Relaxed structures from a DFT study of B on C's site at the 30° Shockley partial in C (Fd-3m)

They can include metastable forms and reference structures, such as a clean host or a free molecule. Learned potentials proposed many of the starting structures, and made any amorphous part.

The defect in the dipole's cell (BC575, charge +1, net moment 0.3 μB), relaxed in r2SCAN:
576
Lattice="13.4648 -12.3769 0.6472 12.7765 12.3769 -0.4994 0 0 10.0687" pbc="T T T"
C 7.855 5.918 -0.176
C 10.812 3.852 -0.057
C 16.622 4.382 -0.074
C 12.255 5.909 -0.055
C 16.61 5.914 -0.086
C 9.327 6.429 -0.111
C 13.709 6.421 -0.05
C 18.055 6.433 -0.128
C 9.339 7.981 -0.095
C 9.402 1.783 -0.023
C 13.779 1.8 0.015
C 10.849 2.31 -0.016
C 15.215 2.319 -0.007
C 15.182 3.86 -0.042
C 12.267 4.367 -0.044
C 13.717 7.962 -0.037
C 10.813 8.487 -0.046
C 15.167 8.471 -0.046
C 10.852 10.032 0.002
C 15.19 10.011 -0.009
C 12.324 10.545 0.028
C 8.115 -0.291 0.134
C 12.402 -0.261 0.089
C 9.508 0.238 0.078
C 13.837 0.256 0.071
C 8.142 -1.852 0.206
C 16.851 -1.79 0.178
C 18.381 -4.365 0.31
C 6.735 -3.94 0.311
C 6.733 -2.453 0.303
C 5.279 -4.428 0.374
C 19.854 -3.835 0.379
C 19.858 -2.264 0.363
C 3.848 -1.859 0.466
C 21.391 -1.791 0.572
C 3.883 -0.281 0.558
C 2.501 0.25 0.622
C 21.547 -0.255 0.738
C 2.627 1.815 0.742
C 25.871 -0.263 0.762
C 24.448 0.266 0.792
C 4.127 2.316 0.804
C 4.16 3.863 0.865
C 21.676 2.409 0.976
C 21.692 3.924 1.001
C 5.642 4.357 0.979
C 7.12 6.444 1.046
B 20.245 0.428 1.107
C 20.253 1.941 1.078
C 8.606 3.843 1.139
C 18.792 4.409 1.112
C 18.783 5.93 1.109
C 6.024 -0.435 1.201
C 7.182 1.745 1.155
C 8.638 2.295 1.188
C 17.385 2.337 1.208
C 13.003 3.854 1.225
C 17.355 3.876 1.174
C 10.069 4.365 1.179
C 14.45 4.369 1.216
C 10.06 5.913 1.166
C 14.437 5.908 1.204
C 11.524 6.424 1.197
C 15.884 6.422 1.185
C 11.535 7.97 1.214
C 15.887 7.955 1.193
C 12.998 8.479 1.231
C 14.586 -0.257 1.34
C 11.66 0.251 1.336
C 16.023 0.266 1.317
C 11.595 1.795 1.268
C 15.956 1.809 1.255
C 13.038 2.312 1.261
C 13.031 10.023 1.274
C 14.488 10.537 1.276
C 11.745 -10.542 1.381
C 13.203 -10.029 1.384
C 13.239 -8.485 1.429
C 14.701 -7.976 1.447
C 13.237 -3.859 1.444
C 13.204 -2.317 1.411
C 10.289 -1.815 1.419
C 14.649 -1.801 1.405
C 10.228 -0.271 1.362
C 18.916 -0.243 1.366
C 7.345 0.203 1.352
C 10.355 -7.952 1.467
C 10.357 -6.422 1.479
C 14.713 -6.431 1.467
C 11.803 -5.91 1.461
C 16.177 -5.922 1.499
C 11.791 -4.373 1.453
C 16.169 -4.374 1.49
C 8.887 -3.881 1.496
C 17.631 -3.856 1.531
C 8.861 -2.343 1.465
C 17.604 -2.311 1.487
C 6.007 -1.908 1.55
C 19.06 -1.768 1.525
C 19.117 -6.453 1.621
C 7.457 -5.935 1.559
C 7.45 -4.415 1.556
C 20.593 -4.366 1.688
C 4.556 -3.916 1.656
C 4.57 -2.392 1.671
C 22.074 -3.87 1.796
C 22.105 -2.322 1.848
C 4.735 0.214 1.793
C 23.599 -1.819 1.914
C 1.779 -0.271 1.861
C 0.359 0.258 1.896
C 23.7 -0.253 2.03
C 22.289 0.294 2.074
C 4.863 1.765 2.059
C 22.37 1.86 2.186
C 6.384 2.247 2.304
C 6.384 3.823 2.287
C 20.962 4.422 2.289
C 7.855 5.918 2.341
C 19.516 2.418 2.362
C 19.51 3.921 2.358
C 7.857 4.354 2.357
C 16.625 4.38 2.442
C 16.612 5.914 2.431
C 9.325 6.431 2.406
C 18.057 6.432 2.388
C 9.336 7.985 2.423
C 9.393 1.782 2.497
C 13.781 1.8 2.531
C 18.11 1.838 2.468
C 10.846 2.307 2.502
C 15.218 2.318 2.509
C 10.811 3.851 2.46
C 15.184 3.859 2.474
C 12.266 4.366 2.473
C 12.255 5.91 2.462
C 13.71 6.421 2.466
C 13.718 7.964 2.479
C 10.811 8.488 2.472
C 15.172 8.473 2.47
C 10.846 10.034 2.521
C 15.203 10.016 2.505
C 12.318 10.546 2.546
C 13.909 -10.551 2.629
C 12.408 -0.261 2.604
C 16.748 -0.246 2.606
C 9.469 0.24 2.608
C 13.842 0.256 2.586
C 18.155 0.287 2.558
C 11.039 -10.017 2.667
C 15.383 -10.037 2.654
C 11.067 -8.475 2.706
C 15.422 -8.493 2.706
C 12.52 -7.967 2.698
C 12.528 -6.426 2.715
C 13.983 -5.916 2.72
C 9.618 -4.385 2.743
C 13.972 -4.373 2.713
C 11.058 -3.864 2.711
C 15.427 -3.859 2.726
C 11.027 -2.324 2.68
C 15.393 -2.316 2.689
C 8.119 -1.834 2.728
C 12.464 -1.805 2.658
C 16.842 -1.793 2.698
C 8.024 -0.3 2.662
C 16.898 -7.99 2.756
C 8.183 -6.437 2.794
C 16.91 -6.438 2.776
C 9.629 -5.917 2.752
C 18.381 -5.928 2.844
C 18.38 -4.366 2.829
C 6.716 -3.898 2.832
C 6.7 -2.353 2.823
C 5.276 -4.419 2.891
C 19.854 -3.837 2.899
C 19.852 -2.27 2.882
C 3.883 -1.859 2.98
C 21.375 -1.78 3.097
C 3.987 -0.301 3.062
C 2.547 0.245 3.12
C 25.857 -0.263 3.281
C 21.517 -0.226 3.302
C 24.43 0.269 3.316
C 2.638 1.81 3.253
C 4.133 2.309 3.316
C 4.163 3.86 3.379
C 20.231 0.431 3.538
C 21.67 2.393 3.496
C 21.682 3.914 3.521
C 5.644 4.356 3.494
C 20.244 1.898 3.591
C 18.789 4.41 3.638
C 18.782 5.931 3.629
C 7.12 6.444 3.564
C 7.16 1.738 3.682
C 8.631 2.289 3.707
C 17.379 2.338 3.73
C 8.602 3.84 3.657
C 13.003 3.854 3.741
C 17.352 3.876 3.695
C 10.068 4.363 3.696
C 14.45 4.369 3.732
C 10.06 5.912 3.683
C 14.436 5.908 3.72
C 11.524 6.423 3.713
C 15.883 6.421 3.701
C 11.536 7.969 3.73
C 15.885 7.953 3.711
C 12.999 8.479 3.746
C 11.664 0.251 3.845
C 16.007 0.263 3.842
C 11.596 1.795 3.783
C 15.951 1.809 3.775
C 13.039 2.312 3.776
C 13.033 10.023 3.786
C 14.492 10.537 3.787
C 11.739 -10.541 3.901
C 13.2 -10.028 3.903
C 13.237 -8.484 3.947
C 13.201 -2.318 3.929
C 10.29 -1.815 3.931
C 14.644 -1.802 3.924
C 10.235 -0.27 3.869
C 14.578 -0.257 3.863
C 18.949 -0.217 3.855
C 7.27 0.202 3.936
C 10.351 -7.958 3.985
C 14.7 -7.975 3.964
C 10.354 -6.425 3.997
C 14.712 -6.43 3.984
C 11.802 -5.913 3.978
C 16.177 -5.92 4.016
C 11.789 -4.374 3.97
C 16.169 -4.371 4.007
C 8.887 -3.882 4.007
C 13.236 -3.86 3.962
C 17.634 -3.851 4.049
C 8.863 -2.344 3.976
C 17.605 -2.301 4.004
C 19.073 -1.756 4.042
C 19.117 -6.454 4.138
C 7.457 -5.936 4.068
C 7.45 -4.416 4.062
C 20.592 -4.365 4.207
C 4.551 -3.919 4.177
C 4.56 -2.399 4.206
C 5.982 -1.905 4.159
C 22.072 -3.866 4.315
C 22.099 -2.311 4.372
C 23.595 -1.815 4.435
C 1.79 -0.272 4.364
C 4.657 0.22 4.375
C 0.368 0.258 4.399
C 5.969 -0.433 4.523
C 23.687 -0.251 4.562
C 22.257 0.301 4.631
C 4.842 1.775 4.588
C 22.357 1.856 4.716
C 6.377 2.259 4.824
C 6.381 3.826 4.805
C 20.96 4.419 4.809
C 19.523 2.375 4.898
C 19.515 3.907 4.876
C 7.857 4.354 4.875
C 7.856 5.917 4.858
C 16.609 5.914 4.947
C 9.326 6.43 4.922
C 18.054 6.433 4.905
C 9.339 7.983 4.938
C 9.402 1.783 5.011
C 13.777 1.8 5.048
C 18.111 1.834 4.988
C 10.849 2.309 5.018
C 15.213 2.319 5.026
C 10.813 3.852 4.977
C 15.181 3.86 4.991
C 12.267 4.367 4.989
C 16.621 4.382 4.96
C 12.255 5.909 4.978
C 13.709 6.421 4.983
C 13.717 7.962 4.996
C 10.814 8.486 4.987
C 15.167 8.471 4.987
C 10.853 10.031 5.035
C 15.19 10.011 5.023
C 13.914 -10.551 5.142
C 12.4 -0.261 5.122
C 16.756 -0.246 5.115
C 9.508 0.238 5.112
C 13.833 0.255 5.104
C 18.182 0.29 5.08
C 12.326 10.545 5.06
C 11.035 -10.019 5.188
C 15.386 -10.038 5.168
C 11.065 -8.477 5.225
C 15.424 -8.494 5.221
C 12.519 -7.968 5.216
C 12.528 -6.427 5.232
C 13.983 -5.916 5.237
C 13.972 -4.373 5.23
C 11.056 -3.864 5.229
C 15.427 -3.859 5.243
C 11.023 -2.324 5.197
C 15.391 -2.315 5.205
C 8.142 -1.853 5.24
C 12.46 -1.805 5.175
C 16.841 -1.791 5.215
C 8.116 -0.291 5.168
C 16.899 -7.992 5.272
C 8.181 -6.433 5.312
C 16.911 -6.438 5.293
C 9.627 -5.917 5.269
C 9.615 -4.384 5.26
C 18.38 -4.364 5.347
C 6.735 -3.94 5.345
C 6.733 -2.453 5.336
C 18.382 -5.928 5.36
C 5.278 -4.427 5.407
C 19.854 -3.834 5.417
C 19.85 -2.259 5.403
C 3.849 -1.859 5.499
C 21.373 -1.771 5.633
C 3.883 -0.281 5.591
C 2.502 0.251 5.654
C 25.877 -0.264 5.79
C 24.458 0.267 5.826
C 2.627 1.815 5.775
C 4.128 2.316 5.838
C 21.505 -0.216 5.897
C 4.16 3.863 5.899
C 21.668 2.391 6.026
C 21.682 3.915 6.042
C 5.643 4.357 6.013
C 18.785 4.42 6.149
C 18.78 5.937 6.142
C 7.121 6.443 6.08
C 6.024 -0.435 6.235
C 7.182 1.745 6.19
C 20.228 1.912 6.155
C 8.638 2.294 6.222
C 17.373 2.343 6.246
C 8.606 3.842 6.173
C 17.349 3.881 6.209
C 10.07 4.364 6.212
C 14.449 4.37 6.249
C 10.061 5.912 6.2
C 14.436 5.909 6.238
C 11.525 6.423 6.231
C 15.883 6.423 6.218
C 11.537 7.968 6.247
C 15.887 7.956 6.227
C 11.594 1.795 6.303
C 15.947 1.811 6.29
C 13.037 2.312 6.295
C 13.003 3.854 6.259
C 12.999 8.479 6.264
C 13.034 10.023 6.306
C 14.491 10.537 6.308
C 11.75 -10.541 6.415
C 13.206 -10.028 6.417
C 13.201 -2.318 6.446
C 14.644 -1.801 6.44
C 10.228 -0.271 6.396
C 14.576 -0.257 6.376
C 18.887 -0.209 6.369
C 7.346 0.203 6.386
C 11.66 0.251 6.37
C 16.003 0.265 6.353
C 13.239 -8.484 6.463
C 10.351 -7.958 6.503
C 14.702 -7.975 6.481
C 10.354 -6.425 6.514
C 14.713 -6.43 6.501
C 11.802 -5.912 6.495
C 16.177 -5.921 6.533
C 11.789 -4.374 6.487
C 16.168 -4.372 6.524
C 8.887 -3.88 6.53
C 13.236 -3.86 6.478
C 8.861 -2.343 6.499
C 17.599 -2.303 6.521
C 10.289 -1.815 6.454
C 20.212 0.435 6.496
C 7.456 -5.932 6.594
C 7.449 -4.414 6.59
C 17.632 -3.851 6.566
C 6.007 -1.908 6.583
C 19.056 -1.754 6.555
C 19.118 -6.453 6.655
C 20.595 -4.367 6.722
C 4.555 -3.915 6.689
C 4.57 -2.391 6.704
C 22.078 -3.872 6.829
C 4.735 0.214 6.827
C 22.111 -2.324 6.885
C 23.613 -1.822 6.947
C 1.784 -0.271 6.893
C 0.367 0.258 6.928
C 23.742 -0.256 7.063
C 22.359 0.276 7.123
C 4.863 1.765 7.093
C 22.392 1.857 7.225
C 6.384 2.247 7.338
C 6.384 3.823 7.321
C 20.96 4.428 7.325
C 19.506 2.455 7.4
C 19.503 3.943 7.389
C 7.857 4.353 7.391
C 7.856 5.917 7.375
C 9.327 6.428 7.439
C 18.055 6.438 7.422
C 9.393 1.782 7.532
C 18.098 1.851 7.502
C 10.846 2.307 7.537
C 15.214 2.32 7.545
C 10.811 3.851 7.495
C 15.182 3.861 7.509
C 12.266 4.366 7.507
C 16.621 4.384 7.478
C 12.255 5.91 7.496
C 16.61 5.917 7.465
C 13.71 6.422 7.501
C 9.341 7.979 7.455
C 13.719 7.964 7.514
C 10.815 8.485 7.505
C 15.173 8.473 7.505
C 15.203 10.016 7.539
C 12.406 -0.26 7.64
C 16.731 -0.243 7.635
C 9.469 0.24 7.643
C 13.839 0.256 7.622
C 18.125 0.287 7.583
C 13.779 1.8 7.567
C 10.855 10.029 7.554
C 12.326 10.544 7.579
C 13.914 -10.55 7.662
C 11.05 -10.014 7.701
C 15.385 -10.036 7.687
C 11.072 -8.473 7.74
C 15.424 -8.492 7.74
C 12.522 -7.966 7.732
C 12.529 -6.425 7.749
C 13.972 -4.372 7.747
C 11.058 -3.864 7.746
C 11.026 -2.324 7.714
C 15.391 -2.316 7.723
C 12.463 -1.805 7.693
C 16.838 -1.79 7.732
C 8.024 -0.3 7.696
C 16.899 -7.99 7.79
C 8.184 -6.433 7.828
C 16.911 -6.437 7.81
C 9.629 -5.916 7.786
C 13.984 -5.915 7.754
C 9.618 -4.384 7.777
C 15.427 -3.859 7.761
C 8.119 -1.834 7.762
C 18.383 -5.927 7.877
C 5.275 -4.416 7.925
C 18.382 -4.363 7.862
C 6.716 -3.896 7.867
C 19.858 -3.836 7.93
C 6.7 -2.352 7.858
C 19.863 -2.266 7.912
C 3.883 -1.858 8.014
C 21.401 -1.784 8.134
C 3.988 -0.301 8.097
C 2.548 0.246 8.155
C 20.279 0.432 8.217
C 25.875 -0.263 8.314
C 21.599 -0.225 8.335
C 24.463 0.266 8.347
C 2.639 1.81 8.287
C 4.133 2.309 8.351
C 4.163 3.86 8.413
C 21.684 2.398 8.52
C 5.644 4.356 8.529
C 20.26 1.911 8.572
C 21.69 3.92 8.552
C 7.12 6.443 8.597
C 7.16 1.738 8.717
C 8.631 2.289 8.742
C 8.602 3.84 8.691
C 17.351 3.882 8.729
C 10.068 4.362 8.73
C 18.786 4.424 8.669
C 10.06 5.911 8.718
C 18.78 5.939 8.663
C 11.525 6.423 8.749
C 15.883 6.422 8.737
C 15.885 7.954 8.746
C 18.975 -0.206 8.81
C 11.596 1.796 8.818
C 15.95 1.811 8.811
C 13.038 2.313 8.812
C 17.377 2.343 8.764
C 13.003 3.854 8.776
C 14.449 4.37 8.767
C 14.436 5.908 8.756
C 11.537 7.968 8.765
C 13 8.479 8.782
C 13.035 10.023 8.822
C 14.493 10.537 8.823
C 11.752 -10.541 8.934
C 13.206 -10.027 8.936
C 10.235 -0.269 8.904
C 14.578 -0.257 8.899
C 11.664 0.252 8.88
C 16.007 0.265 8.876
C 13.24 -8.483 8.981
C 10.355 -7.954 9.018
C 14.702 -7.974 8.998
C 10.357 -6.422 9.031
C 14.714 -6.429 9.018
C 11.803 -5.911 9.012
C 11.79 -4.373 9.005
C 16.171 -4.369 9.041
C 8.888 -3.88 9.041
C 13.237 -3.859 8.996
C 8.863 -2.343 9.011
C 13.202 -2.317 8.964
C 17.61 -2.296 9.034
C 10.291 -1.814 8.966
C 14.645 -1.801 8.959
C 7.27 0.202 8.971
C 7.457 -5.931 9.102
C 16.178 -5.919 9.05
C 7.45 -4.413 9.097
C 17.637 -3.848 9.081
C 19.083 -1.746 9.06
C 19.118 -6.454 9.172
C 20.595 -4.368 9.238
C 4.551 -3.918 9.213
C 4.56 -2.399 9.241
C 5.982 -1.904 9.194
C 22.078 -3.875 9.345
C 22.113 -2.331 9.399
C 1.792 -0.272 9.402
C 4.656 0.22 9.41
C 0.371 0.258 9.437
C 23.608 -1.821 9.464
C 5.969 -0.432 9.558
C 23.718 -0.253 9.58
C 22.306 0.285 9.621
C 4.842 1.775 9.623
C 22.37 1.856 9.738
C 6.38 3.826 9.84
C 20.965 4.425 9.837
C 6.377 2.259 9.859
C 19.537 2.385 9.898
C 19.52 3.912 9.893
C 7.856 4.355 9.909
C 18.126 1.837 10.013
C 16.778 -0.246 10.14
C 18.222 0.299 10.086
C 13.915 -10.551 10.178
C 11.041 -10.017 10.217
C 15.387 -10.038 10.203
C 12.521 -7.967 10.249
C 11.024 -2.323 10.232
C 15.397 -2.313 10.239
C 12.461 -1.805 10.21
C 11.069 -8.474 10.257
C 15.425 -8.493 10.256
C 16.899 -7.992 10.306
C 8.183 -6.43 10.344
C 12.529 -6.425 10.266
C 16.911 -6.438 10.327
C 9.629 -5.914 10.303
C 13.984 -5.914 10.271
C 9.616 -4.383 10.294
C 13.974 -4.371 10.264
C 11.057 -3.863 10.263
C 15.429 -3.858 10.277
C 18.382 -5.928 10.394
